Relaxed structures: NaMgIrH6

In NaMgIrH6, one Mg atom in 4 was replaced by Al, Ca or Au. All runs used one cell of 36 atoms, in which the atoms and the lattice relaxed.

NaMgIrH6 (F-43m), relaxed in LDA (VASP):
{"group": "F-43m", "cell": {"a": 6.718}, "sites": [["H", "24g", 0.002, 0.25, 0.25], ["Ir", "4c", 0.25, 0.25, 0.25], ["Mg", "4b", 0, 0, 0.5], ["Na", "4a", 0, 0, 0]]}

NaMgIrH6 (F-43m), relaxed in r2SCAN+rVV10 (VASP):
{"group": "F-43m", "cell": {"a": 6.781}, "sites": [["H", "24g", 0.0049, 0.25, 0.25], ["Ir", "4c", 0.25, 0.25, 0.25], ["Mg", "4b", 0, 0, 0.5], ["Na", "4a", 0, 0, 0]]}

Ca substituting for Mg in NaMgIrH6 (F-43m), 1 in 4, relaxed in r2SCAN (VASP):
{"group": "P-43m", "cell": {"a": 6.904}, "sites": [["Ca", "1b", 0.5, 0.5, 0.5], ["H", "12i", 0.004, 0.2452, 0.2452], ["H", "12i", 0.2425, 0.2425, 0.4859], ["Ir", "4e", 0.2437, 0.2437, 0.2437], ["Mg", "3d", 0, 0, 0.5], ["Na", "1a", 0, 0, 0], ["Na", "3c", 0, 0.5, 0.5]]}

Ca substituting for Mg in NaMgIrH6 (F-43m), 1 in 4, relaxed in PBEsol (GPAW):
{"group": "P-43m", "cell": {"a": 6.872}, "sites": [["Ca", "1b", 0.5, 0.5, 0.5], ["H", "12i", 0.0028, 0.2455, 0.2455], ["H", "12i", 0.2435, 0.2435, 0.4877], ["Ir", "4e", 0.2442, 0.2442, 0.2442], ["Mg", "3d", 0, 0, 0.5], ["Na", "1a", 0, 0, 0], ["Na", "3c", 0, 0.5, 0.5]]}

Ca substituting for Mg in NaMgIrH6 (F-43m), 1 in 4, relaxed in LDA (VASP):
{"group": "P-43m", "cell": {"a": 6.8}, "sites": [["Ca", "1b", 0.5, 0.5, 0.5], ["H", "12i", 0, 0.2456, 0.2456], ["H", "12i", 0.2437, 0.2437, 0.4908], ["Ir", "4e", 0.2443, 0.2443, 0.2443], ["Mg", "3d", 0, 0, 0.5], ["Na", "1a", 0, 0, 0], ["Na", "3c", 0, 0.5, 0.5]]}

Ca substituting for Mg in NaMgIrH6 (F-43m), 1 in 4, relaxed in r2SCAN+rVV10 (VASP):
{"group": "P-43m", "cell": {"a": 6.874}, "sites": [["Ca", "1b", 0.5, 0.5, 0.5], ["H", "12i", 0.0029, 0.2454, 0.2454], ["H", "12i", 0.2427, 0.2427, 0.4872], ["Ir", "4e", 0.2438, 0.2438, 0.2438], ["Mg", "3d", 0, 0, 0.5], ["Na", "1a", 0, 0, 0], ["Na", "3c", 0, 0.5, 0.5]]}

Au substituting for Mg in NaMgIrH6 (F-43m), 1 in 4, spin-polarized, relaxed in r2SCAN (VASP):
{"group": "P-43m", "cell": {"a": 6.835}, "sites": [["Au", "1b", 0.5, 0.5, 0.5], ["H", "12i", 0.0037, 0.2459, 0.2459], ["H", "12i", 0.2365, 0.2365, 0.49], ["Ir", "4e", 0.2465, 0.2465, 0.2465], ["Mg", "3d", 0, 0, 0.5], ["Na", "1a", 0, 0, 0], ["Na", "3c", 0, 0.5, 0.5]]}

Au substituting for Mg in NaMgIrH6 (F-43m), 1 in 4, spin-polarized, relaxed in PBEsol (GPAW):
{"group": "P-43m", "cell": {"a": 6.796}, "sites": [["Au", "1b", 0.5, 0.5, 0.5], ["H", "12i", 0.0023, 0.2465, 0.2465], ["H", "12i", 0.2399, 0.2399, 0.4926], ["Ir", "4e", 0.2473, 0.2473, 0.2473], ["Mg", "3d", 0, 0, 0.5], ["Na", "1a", 0, 0, 0], ["Na", "3c", 0, 0.5, 0.5]]}

Au substituting for Mg in NaMgIrH6 (F-43m), 1 in 4, spin-polarized, relaxed in LDA (VASP) (doubtful):
{"group": "P-43m", "cell": {"a": 6.725}, "sites": [["Au", "1b", 0.5, 0.5, 0.5], ["H", "12i", 0.0006, 0.2466, 0.7534], ["H", "12i", 0.2412, 0.2412, 0.4958], ["Ir", "4e", 0.2475, 0.2475, 0.2475], ["Mg", "3d", 0, 0, 0.5], ["Na", "1a", 0, 0, 0], ["Na", "3c", 0, 0.5, 0.5]]}

Au substituting for Mg in NaMgIrH6 (F-43m), 1 in 4, spin-polarized, relaxed in r2SCAN+rVV10 (VASP):
{"group": "P-43m", "cell": {"a": 6.804}, "sites": [["Au", "1b", 0.5, 0.5, 0.5], ["H", "12i", 0.0025, 0.2461, 0.2461], ["H", "12i", 0.237, 0.237, 0.4914], ["Ir", "4e", 0.2467, 0.2467, 0.2467], ["Mg", "3d", 0, 0, 0.5], ["Na", "1a", 0, 0, 0], ["Na", "3c", 0, 0.5, 0.5]]}
